Relaxed surfaces of NaAsB3 (P-3m1)

Miller indices refer to the conventional cell with roughly a = 5.1 Å, c = 6.5 Å. A slab's termination, or an adsorbate's site, needn't be the most stable one. Unless it was free, the lattice is the bulk crystal's, which may come from another functional.

A (0001) slab (4 As, 12 B and 4 Na atoms), relaxed in r2SCAN:
20
Lattice="4.9153 0 0 -2.4576 4.2567 0 0 0 25.7451" pbc="T T F"
Na 0 2.838 7.54
As 2.458 1.419 7.814
B 0.864 0.499 8.793
B 4.051 0.499 8.793
B 2.458 3.259 8.793
B 0 0.995 10.218
B -1.596 3.759 10.218
B 1.596 3.759 10.218
As 0 2.838 11.165
Na 2.458 1.419 11.576
Na 0 2.838 14.169
As 2.458 1.419 14.58
B 0.861 0.497 15.527
B 4.054 0.497 15.527
B 2.458 3.262 15.527
B 0 0.998 16.953
B -1.593 3.758 16.953
B 1.593 3.758 16.953
As 0 2.838 17.931
Na 2.458 1.419 18.205

A (10-12) slab (8 As, 24 B and 8 Na atoms), relaxed in r2SCAN:
40
Lattice="4.9153 0 0 0 10.8684 0 0 0 27.1241" pbc="T T F"
As 0 1.52 7.664
B 1.581 0.984 8.859
B 3.334 0.984 8.859
Na 0 9.663 8.948
B 2.458 2.156 9.731
B 2.458 10.622 9.728
Na 0 3.351 10.107
As 2.458 8.56 10.113
B 1.588 0.977 10.616
B 3.328 0.977 10.616
B 0.866 8.422 11.442
B 4.049 8.422 11.442
Na 2.458 6.078 11.49
As 0 0.839 11.902
B 0 7.224 12.33
B 0 9.67 12.287
As 0 5.174 12.624
Na 2.458 10.741 12.999
B 0.86 8.471 13.183
B 4.055 8.471 13.183
B 1.597 4.993 13.941
B 3.318 4.993 13.941
Na 0 2.723 14.125
As 2.458 8.289 14.5
B 2.458 3.794 14.837
B 2.458 6.24 14.794
As 2.458 1.756 15.222
Na 0 7.386 15.634
B 1.592 5.042 15.682
B 3.324 5.042 15.682
B 0.87 1.619 16.508
B 4.045 1.619 16.508
As 0 4.904 17.011
Na 2.458 10.113 17.017
B 0 0.439 17.393
B 0 2.842 17.396
Na 2.458 3.8 18.176
B 0.877 1.611 18.265
B 4.039 1.611 18.265
As 2.458 1.076 19.461
